Relaxed surfaces of SrMgZr2YN5 (R3m)

Miller indices refer to the conventional cell with roughly a = 3.3 Å, c = 41.7 Å. A slab's termination, or an adsorbate's site, needn't be the most stable one. Unless it was free, the lattice is the bulk crystal's, which may come from another functional.

A (1 0 -1 10) slab (5 Mg, 25 N, 5 Sr, 5 Y and 10 Zr atoms), relaxed in r2SCAN with the first 10 atoms held:
50
Lattice="3.3305 0 0 0 16.9153 0 0 0 25.4035" pbc="T T F"
N 0 10.821 12.446
Zr 1.665 12.321 12.579
N 0 0.263 12.729
Sr 1.665 8.758 12.703
N 0 13.877 12.672
Mg 1.665 15.474 12.738
Y 1.665 5.231 12.802
Zr 1.665 1.75 12.87
N 0 6.787 12.896
N 0 3.315 12.957
Sr 1.665 5.399 7.633
N 0 7.615 7.813
Y 1.665 1.811 7.993
N 0 3.372 7.995
Zr 1.665 9.037 8.007
N 0 10.67 8.084
Mg 1.665 12.272 8.189
N 0 13.966 8.196
N 0 0.047 8.272
Zr 1.665 15.314 8.336
N 1.665 9.165 10.104
Zr 0 10.701 10.248
Y 0 3.601 10.299
Sr 0 7.057 10.283
N 1.665 5.113 10.436
N 1.665 12.256 10.387
N 1.665 15.545 10.406
Zr 0 0.169 10.481
N 1.665 1.677 10.471
Mg 0 13.837 10.451
N 1.665 12.458 14.87
Mg 0 0.155 14.998
N 1.665 1.873 15.007
Zr 0 13.835 14.997
N 1.665 15.51 15.015
Zr 0 3.357 15.201
Y 0 6.945 15.223
Sr 0 10.44 15.233
N 1.665 4.959 15.307
N 1.665 8.476 15.406
Zr 1.665 15.64 17.09
N 0 0.172 17.212
Mg 1.665 1.718 17.239
N 0 14.105 17.169
N 0 3.439 17.323
Zr 1.665 5.031 17.415
N 0 6.458 17.588
Y 1.665 8.617 17.7
N 0 10.161 17.745
Sr 1.665 12.159 17.868

A (11-20) slab (7 Mg, 35 N, 7 Sr, 7 Y and 14 Zr atoms), relaxed in r2SCAN:
70
Lattice="5.7686 0 0 1.9229 13.9173 0 0 0 25.3915" pbc="T T F"
Sr 7.504 13.902 7.218
Y 3.824 10.946 7.527
N 5.618 12.195 7.475
N 2.279 2.064 7.706
N 1.679 9.19 7.834
Zr 4.013 3.198 7.974
N 5.864 4.355 8.02
N 3.849 6.898 8.019
Zr 5.677 8.005 7.994
Mg 1.932 5.569 8.182
N 2.839 12.246 8.963
Sr 2.857 0.049 9.058
Y 6.65 11.017 9.11
N 4.928 1.81 9.187
Zr 1.1 2.948 9.201
N 4.725 9.428 9.22
Zr 2.812 8.179 9.279
N 3.01 4.269 9.469
N 6.658 6.952 9.485
Mg 4.85 5.569 9.55
Sr 5.764 0.036 10.897
N 5.731 12.221 10.925
N 2.03 1.824 11.019
Y 3.791 11.068 10.951
Zr 3.843 2.992 11.116
N 5.813 4.247 11.137
N 3.866 7.001 11.132
Zr 5.766 8.156 11.132
N 1.866 9.415 11.057
Mg 1.918 5.539 11.152
Sr 2.885 0.027 12.696
N 4.845 1.814 12.696
Zr 0.931 3.016 12.696
N 2.947 4.227 12.696
Mg 4.817 5.554 12.696
N 6.704 7.007 12.696
Zr 2.908 8.174 12.696
N 4.785 9.435 12.696
Y 6.692 11.047 12.696
N 2.881 12.244 12.696
Mg 1.918 5.539 14.24
Zr 3.843 2.992 14.275
N 5.813 4.247 14.254
N 3.866 7.001 14.259
Zr 5.766 8.156 14.259
N 1.866 9.415 14.334
N 2.03 1.824 14.372
Y 3.791 11.068 14.441
Sr 5.764 0.036 14.494
N 5.731 12.221 14.466
Mg 4.85 5.569 15.841
N 3.01 4.269 15.923
N 6.658 6.952 15.906
Zr 2.812 8.179 16.112
N 4.928 1.81 16.205
Zr 1.1 2.948 16.191
N 4.725 9.428 16.172
Sr 2.857 0.049 16.334
Y 6.65 11.017 16.281
N 2.839 12.246 16.428
Mg 1.932 5.569 17.21
Zr 4.013 3.198 17.417
N 5.864 4.355 17.371
N 3.849 6.898 17.372
Zr 5.677 8.005 17.397
N 1.679 9.19 17.558
N 2.279 2.064 17.685
Y 3.824 10.946 17.865
N 5.618 12.195 17.917
Sr 7.504 13.902 18.173

A (10-17) slab (4 Mg, 20 N, 4 Sr, 4 Y and 8 Zr atoms), relaxed in r2SCAN with the first 14 atoms held:
40
Lattice="3.3305 0 0 -1.6652 15.4592 0 0 0 25.7233" pbc="T T F"
N 1.665 0.084 10.989
Mg 0 1.651 11.299
N 1.665 3.337 11.552
Zr 0 4.785 11.92
N 1.665 6.318 12.246
Y 0 8.235 12.387
N 1.665 9.758 12.719
Sr 0 11.736 12.83
N 1.665 13.814 12.893
Zr 0 15.275 13.254
N 0 1.339 13.586
Mg 1.665 2.907 13.895
N 0 4.593 14.148
Zr 1.665 6.04 14.516
N 1.665 11.751 7.76
Zr 0 12.891 8.134
N 1.665 14.525 8.574
Mg 1.665 0.493 8.883
N 0 2.176 9.13
Zr 1.665 3.466 9.464
N 0 5.061 9.749
Y 1.665 6.844 9.781
Sr 1.665 10.318 9.792
N 0 8.296 10.101
N 0 12.544 10.281
Zr 1.665 13.993 10.649
N 0 7.598 14.876
Y 1.665 9.579 15.007
N 0 15.139 15.54
N 0 11.054 15.558
Zr 0 1.15 15.694
Sr 1.665 13.116 15.761
N 1.665 2.592 16.05
Mg 0 4.082 16.286
N 1.665 5.825 16.651
Zr 0 7.306 16.941
N 1.665 8.761 17.362
Y 0 10.586 17.748
N 1.665 12.169 18.359
Sr 0 13.566 19.28

A (0001) slab (2 Mg, 10 N, 2 Sr, 2 Y and 4 Zr atoms), relaxed in r2SCAN with the first 10 atoms held:
20
Lattice="3.3305 0 0 0 5.7686 0 0 0 29.3173" pbc="T T F"
N 0 0 11.929
N 1.665 2.884 11.929
Mg 0 1.923 13.205
Mg 1.665 4.807 13.205
N 1.665 0.961 14.613
N 0 3.846 14.613
Zr 0 0 15.756
Zr 1.665 2.884 15.756
N 0 1.923 16.994
N 1.665 4.807 16.994
Sr 0 0.121 8.012
N 1.665 4.883 9.471
N 0 1.862 9.647
Zr 0 3.747 10.597
Zr 1.665 0.951 10.788
Y 1.665 0.958 18.55
Y 0 3.877 18.831
N 0 0.092 19.736
N 1.665 2.764 19.967
Sr 0 1.733 21.379
